Relaxed structures: amorphous Al76Lu16Y8 oxide

A learned potential made each cell by melting and quenching, and DFT then relaxed it at 0 K.

A cell of the glass, with its volume free (Al30Lu7O60Y3), relaxed in r2SCAN+rVV10:
100
Lattice="10.7013 0 0 0 10.7013 0 0 0 10.7013" pbc="T T T"
Al 2.748 3.162 0.012
Al 2.269 8.961 0.038
Al 0.502 1.173 0.066
O 1.409 4.422 0.121
O 9.242 3.891 0.164
Al 8.609 5.636 0.209
O 10.331 6.211 0.4
Al 10.427 8.92 0.533
O 8.797 9.356 0.461
O 0.997 10.253 0.524
O 5.218 6.996 0.762
O 2.417 7.179 0.821
O 6.886 4.556 0.993
Al 0.079 3.906 1.107
O 3.775 9.239 1.101
Al 7.617 10.424 1.096
Al 7.394 2.795 1.295
O 8.46 1.282 1.457
O 0.132 2.166 1.489
O 3.088 2.612 1.645
Lu 4.416 0.583 1.742
Al 3.875 7.533 1.745
O 5.913 2.059 1.862
O 8.468 6.277 1.901
O 10.67 8.26 2.164
Al 10.177 6.555 2.311
O 6.529 10.151 2.499
O 0.137 4.879 2.597
Al 7.291 5.204 2.586
Al 9.638 1.419 2.851
O 7.793 3.608 3.079
Al 3.375 3.127 3.261
O 3.877 7.008 3.492
O 10.371 10.619 3.534
O 4.735 4.176 3.661
O 6.506 6.248 3.724
O 4.091 1.609 3.891
Al 10.201 8.814 3.87
O 3.379 9.763 3.897
O 8.162 1.225 4.031
Lu 6.192 2.359 4.007
O 10.32 2.511 4.078
Al 0.386 4.055 4.119
O 10.099 6.983 4.087
Al 7.328 10.372 4.055
O 2.06 3.566 4.313
O 8.276 8.886 4.269
Al 4.914 5.749 4.358
Al 7.163 7.571 4.722
Al 3.835 8.336 4.714
Al 3.339 0.417 4.966
Al 0.31 0.198 5.21
O 5.598 8.25 5.238
O 6.245 0.302 5.284
O 1.805 1.157 5.396
O 0.463 9.14 5.413
O 10.11 4.663 5.512
Y 8.902 2.651 5.723
Al 9.716 6.41 5.655
O 6.73 3.203 5.986
O 7.987 6.623 5.95
Al 2.136 2.92 6.089
O 5.084 5.859 6.13
O 9.814 0.801 6.423
O 3.284 7.877 6.353
O 2.057 4.682 6.513
O 3.911 10.669 6.561
Al 5.635 10.471 6.805
O 3.757 2.723 6.911
Al 4.992 7.589 6.935
O 10.494 6.795 7.135
Al 5.505 2.75 7.184
O 0.813 2.649 7.31
Lu 7.289 5.246 7.489
Y 1.361 8.311 7.566
Lu 0.396 4.815 7.738
O 5.833 9.009 7.722
Lu 3.643 5.073 7.825
Al 0.065 1.151 7.867
O 5.89 1.173 7.957
O 8.894 3.718 7.951
O 1.138 10.513 8.028
O 5.734 4.08 8.27
Lu 3.062 0.654 8.507
O 4.995 6.743 8.552
O 1.861 6.107 8.749
O 3.215 9.275 9.244
O 9.938 1.474 9.436
Al 8.791 2.833 9.488
O 7.656 5.942 9.483
Al 5.968 1.259 9.752
O 1.82 1.899 9.88
O 3.789 4.232 9.866
Y 5.262 8.618 9.887
O 0.771 8.161 9.955
O 7.21 2.431 10.123
O 4.301 1.292 10.245
Lu 5.57 5.279 10.218
Al 1.314 6.306 10.427
O 6.394 10.449 10.516

A cell of the glass, with its volume free (Al31Lu6O60Y3), relaxed in r2SCAN+rVV10:
100
Lattice="10.4467 0 0 0 10.4467 0 0 0 10.4467" pbc="T T T"
Al 1.552 8.344 0.015
O 7.57 7.263 0.076
O 3.628 4.624 0.255
Al 2.268 0.52 0.361
Al 9.041 6.348 0.37
O 6.891 0.311 0.451
Y 5.261 1.69 0.488
O 6.05 4.088 0.5
O 10.373 7.465 0.625
O 0.745 9.906 0.746
O 9.469 2.137 0.822
Al 3.172 6.428 1.031
O 1.72 2.041 1.248
Lu 7.993 3.641 1.257
O 4.982 6.508 1.258
O 0.529 4.5 1.529
O 8.447 9.336 1.466
O 3.545 0.44 1.695
Al 4.844 4.595 1.75
O 2.49 7.969 1.664
Al 10.091 8.849 1.732
Al 0.298 2.776 1.93
O 8.605 5.732 2.022
O 7.01 2.054 2.248
Al 7.647 0.344 2.259
O 4.382 2.923 2.267
O 3.302 5.445 2.587
Al 2.978 1.912 2.67
Al 9.966 5.042 3.067
O 9.545 3.285 3.178
O 6.064 4.927 3.164
Lu 3.065 9.33 3.252
Al 7.449 6.017 3.376
O 9.125 0.538 3.494
O 10.423 8.51 3.456
O 6.419 10.374 3.501
O 1.714 2.978 3.554
Al 2.237 4.677 3.744
O 1.544 0.33 3.786
O 6.756 7.474 3.939
O 0.837 5.735 3.973
Y 5.756 2.138 4.115
Lu 4.703 6.418 4.112
O 3.631 1.507 4.355
Al 9.15 2.079 4.395
O 8.682 5.412 4.429
Al 0.017 10.136 4.38
O 2.426 7.689 4.72
O 4.59 8.708 4.69
Al 6.338 9.06 4.653
Al 0.673 7.394 4.82
Al 1.962 1.702 5.036
O 3.437 4.754 5.03
O 7.718 2.603 5.089
O 0.01 1.523 5.472
O 0.381 9.148 5.849
Al 8.828 5.636 6.152
O 10.154 6.77 6.195
Al 3.463 7.694 6.178
O 7.23 9.53 6.161
O 5.778 1.652 6.335
O 4.954 6.771 6.258
O 1.818 3.084 6.388
O 2.163 0.72 6.692
O 6.22 4.329 6.655
Al 2.761 4.603 6.653
Al 7.274 2.947 6.764
O 2.436 6.32 6.948
O 8.87 4.118 7.055
O 7.727 6.703 7.058
Al 0.668 1.761 7.203
Al 6.139 5.944 7.21
Lu 9.038 8.509 7.204
Al 6.635 0.37 7.289
O 3.151 8.83 7.444
Al 1.43 9.589 7.372
Lu 3.994 1.866 7.602
O 7.847 1.595 7.847
O 0.112 0.207 7.985
O 3.482 4.044 8.161
O 5.17 0.072 8.258
Al 1.525 6.639 8.386
O 0.725 8.214 8.478
Al 9.719 4.21 8.571
O 0.109 2.646 8.684
O 0.736 5.135 8.693
O 5.574 5.841 8.889
Al 4.202 9.225 8.874
O 8.129 9.432 8.894
O 5.445 2.644 9.022
Al 4.891 4.268 9.369
Y 9.16 0.866 9.504
O 2.926 1.688 9.576
O 5.503 8.499 9.843
O 2.786 9.552 9.843
Lu 1.9 3.613 9.936
O 8.812 4.833 9.932
O 2.453 6.852 9.884
Al 5.894 6.848 10.269
Al 7.264 9.079 10.384

A cell of the glass, with its volume free (Al30Lu6O60Y4), relaxed in r2SCAN+rVV10:
100
Lattice="10.6676 0 0 0 10.6676 0 0 0 10.6676" pbc="T T T"
Al 6.507 4.529 0.047
O 4.75 9.572 0.397
O 3.121 5.213 0.633
Lu 9.787 6.886 0.614
Al 6.49 8.925 0.603
O 8.069 5.143 0.684
O 9.837 10.345 0.829
Y 7.96 1.374 1.021
Al 1.691 8.455 1.336
O 2.097 10.165 1.349
O 5.481 4.484 1.442
O 7.896 8.045 1.495
O 1.137 3.271 1.84
O 6.215 1.88 2.07
Al 4.116 9.477 2.072
O 9.05 2.903 2.22
Al 3.759 4.951 2.242
O 0.181 8.165 2.156
Al 8.499 4.592 2.333
O 3.116 8.004 2.278
O 5.875 9.166 2.472
Y 2.288 1.502 2.583
Al 9.845 10.008 2.624
O 9.971 5.658 2.671
Al 5.731 3.391 2.848
O 8.024 10.593 2.831
O 3.864 3.328 3.001
Al 0.701 4.482 2.993
O 2.12 5.476 3.103
Al 7.546 8.771 3.072
O 3.991 0.176 3.17
O 10.644 0.79 3.246
O 7.226 4.327 3.501
O 4.49 5.997 3.532
Lu 5.985 0.537 3.728
Al 9.669 2.18 3.733
Al 10.403 7.272 3.742
Al 2.922 6.973 3.751
O 9.312 8.744 3.805
O 10.573 3.603 4.356
O 1.322 7.526 4.489
O 5.694 2.737 4.599
O 2.088 2.02 4.656
O 7.053 8.33 4.723
O 8.346 2.191 5.012
O 9.512 6.755 5.169
Lu 5.563 6.862 5.21
O 3.659 7.854 5.192
Lu 3.686 3.302 5.285
Al 7.111 3.619 5.262
Al 8.684 8.494 5.577
O 6.3 0.439 5.941
O 7.16 5.353 5.874
Al 2.091 8.346 5.867
Al 1.916 0.966 6.04
Al 8.008 0.819 6.139
Al 0.368 3.632 6.074
O 1.896 4.473 6.098
O 1.667 9.965 6.071
O 9.016 10.148 6.061
Al 8.758 5.929 6.536
O 3.564 1.414 6.632
O 4.403 5.19 6.571
O 0.472 1.911 6.758
O 9.8 4.511 7
Al 4.974 0.46 7.074
O 6.5 3.434 7.123
O 8.457 7.638 7.117
Al 2.716 5.584 7.162
O 2.004 7.302 7.36
O 5.896 7.066 7.47
Al 6.064 5.182 7.564
O 8.332 1.623 7.744
O 4.643 9.639 7.924
Al 10.057 1.282 8.038
Al 6.82 2.324 8.418
O 7.784 5.574 8.403
O 5.478 1.297 8.578
Al 7.645 7.344 8.631
Al 5.074 8.12 8.594
O 2.664 4.88 8.75
O 10.067 10.438 8.873
Al 2.096 8.14 8.992
O 2.235 9.896 9.105
Y 9.241 4.146 9.211
O 10.576 2.313 9.439
O 5.438 5.036 9.375
O 3.688 7.363 9.363
O 8.976 7.969 9.656
Lu 3.979 0.314 9.756
Al 3.829 5.654 9.801
O 6.373 7.922 9.772
O 7.296 3.012 9.992
Al 9.005 9.665 10.017
Lu 0.943 0.373 10.345
O 10.637 5.172 10.306
Y 1.633 3.746 10.429
O 1.152 7.83 10.45
O 7.413 10.286 10.462
O 2.613 1.744 10.614

A cell of the glass, with its volume free (Al30Lu7O60Y3), relaxed in r2SCAN+rVV10:
100
Lattice="10.5239 0 0 0 10.5239 0 0 0 10.5239" pbc="T T T"
O 1.839 9.448 0.104
Al 2.711 7.019 0.237
Al 1.846 0.722 0.37
O 4.112 2.945 0.424
O 3.127 5.34 0.429
Lu 7.666 7.644 0.356
Al 6.434 0.029 0.489
Al 8.328 4.526 0.693
Al 0.217 5.524 0.67
Al 0.402 8.693 0.663
O 1.536 2.51 0.804
Y 5.258 4.896 0.884
O 7.03 3.276 1.079
Al 9.01 0.101 1.161
O 0.2 0.569 1.157
O 3.339 0.437 1.43
O 9.802 4.083 1.585
O 7.354 5.815 1.64
O 7.588 9.643 1.706
Al 4.275 1.87 1.825
Al 10.522 2.301 1.847
O 2.722 7.702 1.893
O 5.933 1.106 2.07
O 8.81 1.601 2.204
O 0.895 5.738 2.35
O 0.012 8.413 2.314
Al 3.295 9.378 2.253
Al 7.259 2.336 2.676
O 4.92 8.765 2.701
Al 1.264 7.39 2.917
O 3.963 3.023 3.015
O 4.883 5.643 3.043
Al 10.463 4.614 3.377
Al 7.407 5.683 3.405
O 0.433 2.891 3.459
O 7.021 3.922 3.518
Al 4.97 7.274 3.67
Y 6.513 9.955 3.663
O 2.537 9.662 3.766
O 9.048 5.492 3.977
O 6.724 7.239 4.038
Al 4.335 4.281 4.075
O 7.242 1.554 4.46
O 1.296 7.318 4.62
Al 7.09 3.427 5.221
O 3.246 5.11 5.212
O 4.126 7.641 5.181
Al 3.492 9.384 5.203
O 8.034 9.474 5.173
O 0.451 4.753 5.285
O 5.296 3.449 5.363
O 5.034 10.282 5.412
Lu 0.375 2.485 5.574
Al 1.714 5.937 5.587
Al 8.231 0.672 5.678
Lu 0.302 9.021 5.692
O 9.972 0.553 5.809
O 8.781 3.23 5.763
Al 9.219 5.171 5.868
O 7.334 5.297 6.007
Lu 7.456 7.637 6.135
O 9.546 7.075 6.187
O 2.45 2.559 6.357
O 2.245 9.672 6.372
Al 4.049 3.359 6.651
Al 3.995 6.444 6.65
Al 5.442 0.334 7.078
O 2.227 6.671 7.115
O 7.278 0.504 7.208
O 4.559 4.913 7.386
O 5.545 7.23 7.377
O 4.759 1.917 7.522
O 9.501 4.998 7.679
O 0.27 2.445 7.922
O 0.152 9.06 7.912
Al 1.988 2.151 8.018
Lu 6.505 5.328 8.11
O 4.665 9.625 8.056
Y 10.168 6.935 8.393
O 8.08 7.933 8.366
Lu 2.487 9.32 8.449
Lu 8.793 9.964 8.535
O 3.037 3.312 8.814
Al 10.062 3.762 8.772
Al 5.256 8.127 8.961
O 2.282 0.851 9.131
Al 4.633 2.457 9.252
O 6.04 3.614 9.251
O 3.619 7.734 9.5
O 8.629 3.435 9.725
O 0.794 4.506 9.833
O 5.73 1.236 9.934
O 6.034 6.456 9.918
Al 7.185 2.396 9.995
O 6.173 9.047 10.177
O 8.07 0.786 10.262
Al 2.432 3.784 10.434
O 9.153 5.995 10.427
O 0.932 7.076 10.464
O 9.389 9.116 10.479

A cell of the glass, with its volume free (Al31Lu6O60Y3), relaxed in r2SCAN+rVV10:
100
Lattice="10.5755 0 0 0 10.5755 0 0 0 10.5755" pbc="T T T"
O 6.967 3.163 0.304
Lu 8.438 9.375 0.318
O 0.147 9.727 0.381
Al 1.007 0.709 0.487
Al 9.903 5.844 0.594
O 0.434 2.359 0.804
Al 6.67 4.766 0.942
Al 0.636 8.135 0.897
O 4.593 7.394 1.141
O 5.541 10.082 1.104
O 8.847 0.855 1.342
O 8.096 5.611 1.429
Y 6.601 1.345 1.478
Al 3.505 1.595 1.484
O 9.673 7.499 1.487
O 2.313 0.295 1.655
O 0.464 5.166 1.81
O 7.366 8.515 2.014
O 2.715 3.114 2.061
Al 0.948 3.431 2.241
O 5.311 4.698 2.156
O 1.758 8.002 2.217
Al 5.569 8.661 2.17
Al 8.216 7.058 2.409
Al 4.555 6.275 2.529
O 4.836 1.936 2.562
Al 2.523 9.516 2.824
Al 9.231 1.243 3.033
Al 4.236 3.522 2.984
Al 1.345 6.189 3.082
O 4.231 9.415 3.224
O 3.081 5.847 3.303
O 10.555 2.374 3.415
O 5.664 7.233 3.421
O 7.609 1.731 3.46
O 1.262 4.401 3.972
O 8.179 6.623 4.066
O 9.478 10.41 4.127
O 1.822 9.988 4.331
O 0.741 6.924 4.571
O 6.644 9.325 4.574
O 4.03 3.729 4.663
Al 6.786 7.493 4.803
Al 4.951 9.88 4.79
Al 6.85 1.785 5.018
Al 2.725 4.85 5.012
Al 0.401 0.041 5.109
O 5.273 0.984 5.112
Al 0.49 3.204 5.083
Al 8.22 9.815 5.298
O 6.613 3.351 5.621
Lu 9.587 6.278 5.679
O 0.208 1.595 5.926
O 9.699 3.952 5.934
Lu 2.038 8.163 5.884
O 8.341 8.227 6.044
O 4.123 8.887 5.977
O 3.161 6.194 6.067
O 7.844 0.782 6.172
O 1.969 3.655 6.211
O 6.058 6.801 6.194
O 0.217 9.409 6.314
Lu 4.339 2.418 6.446
Al 7.008 4.253 7.027
Al 4.634 6.219 7.024
Al 9.622 2.324 7.126
O 3.531 0.471 7.263
O 8.087 5.679 7.393
O 5.277 4.599 7.514
O 0.097 6.027 7.598
Al 4.395 9.479 7.629
O 6.221 9.777 7.827
Lu 7.323 7.752 7.919
Al 7.235 0.756 8.014
O 5.934 2.016 8.023
O 8.263 3.305 7.976
Al 1.86 3.774 7.999
O 1.849 8.158 8.04
Al 9.522 4.755 8.138
O 9.179 0.977 8.334
O 0.165 3.259 8.283
O 3.213 2.718 8.393
O 4.71 7.394 8.371
Y 0.211 9.707 8.41
Al 1.397 6.58 8.675
O 2.459 5.216 8.78
Al 3.26 0.956 8.977
O 9.01 8.605 8.989
O 1.576 0.667 9.424
Lu 5.051 3.441 9.379
O 4.09 9.885 9.36
O 7.156 0.432 9.881
O 9.397 4.767 9.917
Al 5.742 9.889 9.912
O 6.524 8.253 10.007
Y 9.109 2.533 10.079
Al 5.179 7.081 10.059
O 5.761 5.436 10.171
O 0.665 6.88 10.27
O 4.163 1.716 10.469

A cell of the glass, with its volume free (Al30Lu7O60Y3), relaxed in r2SCAN+rVV10:
100
Lattice="10.5526 0 0 0 10.5526 0 0 0 10.5526" pbc="T T T"
O 7.839 10.254 0.123
O 4.801 0.933 0.407
O 9.954 1.711 0.39
Al 6.041 3.679 0.456
O 0.081 9.442 0.485
O 8.358 7.11 0.641
O 5.497 8.788 0.711
O 7.127 2.243 0.888
O 9.397 4.307 0.948
O 2.936 9.008 1.063
O 4.482 3.981 1.193
Al 1.907 5.739 1.167
Y 3.115 2.305 1.272
Al 8.795 2.666 1.285
Al 8.044 5.513 1.289
O 3.44 6.432 1.51
O 0.506 6.754 1.599
Al 1.436 9.65 1.603
Lu 6.312 0.087 1.689
O 1.611 4.08 1.661
Al 4.315 8.103 1.976
O 1.655 0.769 2.11
O 6.71 4.498 2.153
Al 4.668 5.33 2.288
O 5.607 6.817 2.55
O 4.797 9.908 3.024
O 8.918 2.827 3.056
O 8.731 5.625 3.186
Al 0.359 7.381 3.205
Y 0.125 4.331 3.271
O 1.299 8.869 3.262
O 7.422 0.378 3.691
O 4.001 2.144 3.66
Al 7.514 4.239 3.703
Al 1.164 0.91 3.787
O 3.79 7.733 3.928
O 10.05 0.345 4.03
O 4.121 4.977 4.012
O 9.464 8.048 3.978
O 1.17 6.146 4.098
Al 4.207 0.505 4.19
O 0.978 2.542 4.307
Al 5.371 6.884 4.335
Al 8.609 1.623 4.391
Al 8.158 6.886 4.383
O 6.763 8.068 4.499
Al 2.615 8.871 4.494
O 2.543 0.084 4.66
O 6.785 5.594 4.728
O 7.247 2.879 4.797
Al 6.74 9.774 4.822
Al 3.806 3.419 4.851
Al 9.612 9.503 4.945
O 5.241 10.421 5.538
O 10.141 4.468 5.627
Lu 2.679 6.006 5.615
O 2.393 3.791 5.942
O 9.433 1.88 5.996
Al 0.649 3.109 5.992
O 8.129 9.76 5.977
O 5.059 6.63 6.145
O 2.486 8.225 6.094
O 4.83 3.126 6.233
O 8.552 6.66 6.161
Al 6.541 2.965 6.383
Al 6.885 6.042 6.541
O 10.48 9.251 6.481
Al 9.882 5.679 6.864
O 0.901 6.452 7.034
Al 1.129 8.203 7.15
Al 5.333 0.292 7.234
O 6.692 1.451 7.24
O 7.159 4.408 7.193
Al 9.018 9.528 7.509
Al 9.47 1.969 7.723
O 0.484 2.814 7.777
O 3.421 5.489 7.934
Al 4.8 6.641 7.901
O 3.886 0.84 8.021
Lu 3.644 3.024 8.199
O 6.518 6.688 8.206
O 9.393 0.381 8.528
O 9.469 5.347 8.589
O 5.972 9.825 8.552
O 8.909 8.348 8.736
Al 7.898 4.517 8.818
O 8.47 2.83 8.902
Al 2.458 6.679 8.916
O 1.449 8.191 8.857
O 3.982 7.649 9.04
Lu 6.747 1.331 9.42
O 5.492 3.111 9.351
Lu 7.008 8.169 9.838
Y 3.947 9.776 9.778
O 2.329 2.725 9.864
Lu 0.403 3.615 9.886
O 1.45 5.716 9.988
Lu 10.231 7.333 10.138
O 7.107 4.949 10.323
Al 9.54 0.091 10.361
